Relaxed structures: Zn0.125Cd0.875Se/Zn0.3125Cd0.6875S0.75Te0.25 on Zn0.25Cd0.75Se(001)

Each layer is strained to the substrate's lattice, and an alloy is one quasirandom cell.

Bulk Zn0.3125Cd0.6875S0.75Te0.25, strained in its (001) plane (11 Cd, 12 S, 4 Te and 5 Zn atoms), relaxed in r2SCAN+rVV10:
32
Lattice="8.4825 0 0 0 8.4825 0 0 0 11.3749" pbc="T T T"
Cd 4.051 4.236 0.627
Cd 0.185 4.255 0.686
Zn 0.057 0.029 0.874
Cd 4.213 0.027 0.902
S 6.495 0.156 2.104
S 2.012 0.023 2.234
Te 6.34 4.137 2.16
S 2.146 4.222 2.314
Zn 2.193 6.399 3.407
Zn 2.103 2.082 3.495
Cd 6.256 6.554 3.501
Zn 6.41 1.96 3.582
S 4.234 2.003 4.664
S 0.029 2.126 4.795
S 4.083 6.456 4.786
Te 0.106 6.317 4.956
Cd 4.225 4.197 5.994
Zn 0.008 4.008 6.174
Cd 4.214 0.037 6.322
Cd 8.477 0.173 6.467
S 2.147 0.022 7.794
S 6.315 0.027 7.811
Te 2.062 4.19 7.773
Te 6.417 4.208 7.75
Cd 2.079 6.516 9.341
Cd 2.105 1.943 9.395
Cd 6.394 1.984 9.446
Cd 6.408 6.499 9.391
S 4.216 2.043 10.752
S 4.216 6.449 10.751
S 0.046 1.947 10.87
S 0.032 6.564 10.882

A superlattice of the two layers (35 Cd, 18 S, 24 Se, 6 Te and 13 Zn atoms), relaxed in r2SCAN:
96
Lattice="8.4825 0 0 0 8.4825 0 0 0 35.4924" pbc="T T T"
Cd 4.234 4.141 0.518
Cd 4.193 0.034 0.676
Zn 0.014 0.198 0.801
Cd 8.451 3.983 0.76
Se 2.031 0.081 2.195
Se 6.42 0.151 2.187
Se 2.173 4.178 2.192
Se 6.276 4.09 2.254
Cd 6.367 6.377 3.631
Zn 6.33 2.105 3.72
Cd 2.102 6.364 3.661
Cd 2.147 2.135 3.843
Se 4.38 2.114 5.243
Se 8.34 2.132 5.184
Se 4.242 6.366 5.229
Se 8.468 6.359 5.241
Cd 8.458 0.02 6.786
Cd 8.459 4.23 6.804
Cd 4.26 4.25 6.828
Cd 4.255 8.472 6.822
Se 2.106 0.011 8.371
Se 6.368 0.002 8.403
Se 2.104 4.25 8.393
Se 6.375 4.257 8.423
Cd 2.1 2.119 9.976
Cd 6.382 2.12 9.975
Cd 2.093 6.385 9.992
Cd 6.382 6.38 9.991
Se 4.247 2.165 11.523
Se 4.252 6.346 11.545
Se 8.476 2.04 11.597
Se 8.464 6.478 11.622
Zn 8.444 0.03 13.035
Cd 4.318 0.026 13.066
Cd 8.462 4.25 13.079
Cd 4.293 4.243 13.164
Se 2.013 8.477 14.384
Se 6.506 0.106 14.59
Se 2.105 4.295 14.641
Se 6.414 4.163 14.77
Cd 2.054 2.047 16.017
Zn 6.456 2.081 16.115
Cd 2.066 6.494 16.114
Cd 6.432 6.432 16.184
Se 4.324 2.055 17.388
Se 8.436 2 17.626
Se 4.218 6.449 17.643
Se 0.044 6.546 17.816
Cd 4.067 4.161 18.955
Cd 0.175 4.22 19.09
Zn 0.036 0.097 19.247
Cd 4.234 0.126 19.197
S 6.484 0.2 20.494
S 2.032 0.081 20.575
Te 6.319 4.134 20.566
S 2.174 4.208 20.681
Zn 2.214 6.42 21.765
Zn 2.117 2.1 21.908
Cd 6.254 6.574 21.875
Zn 6.409 1.981 22.018
S 4.231 2.008 23.111
S 0.038 2.127 23.225
S 4.084 6.475 23.184
Te 0.121 6.33 23.326
Cd 4.225 4.22 24.421
Zn 0.015 4.03 24.587
Cd 4.211 0.034 24.77
Cd 0.001 0.157 24.899
Te 2.06 4.19 26.209
Te 6.425 4.207 26.18
S 2.146 0.012 26.261
S 6.321 0.018 26.267
Cd 2.085 6.497 27.812
Cd 2.107 1.951 27.858
Cd 6.396 1.989 27.904
Cd 6.407 6.482 27.853
S 4.217 2.05 29.238
S 4.22 6.405 29.237
S 0.047 1.926 29.356
S 0.032 6.539 29.36
Cd 0.182 4.237 30.561
Cd 4.058 4.218 30.563
Zn 0.052 0 30.749
Cd 4.203 0.006 30.738
S 6.473 0.108 31.974
Te 6.365 4.104 32.085
S 2.022 8.456 32.115
S 2.119 4.197 32.232
Zn 2.088 2.029 33.398
Zn 2.171 6.365 33.359
Cd 6.248 6.527 33.423
Zn 6.413 1.899 33.475
S 4.226 2.018 34.554
S 0.019 1.942 34.713
S 4.079 6.384 34.735
Te 0.081 6.441 34.935
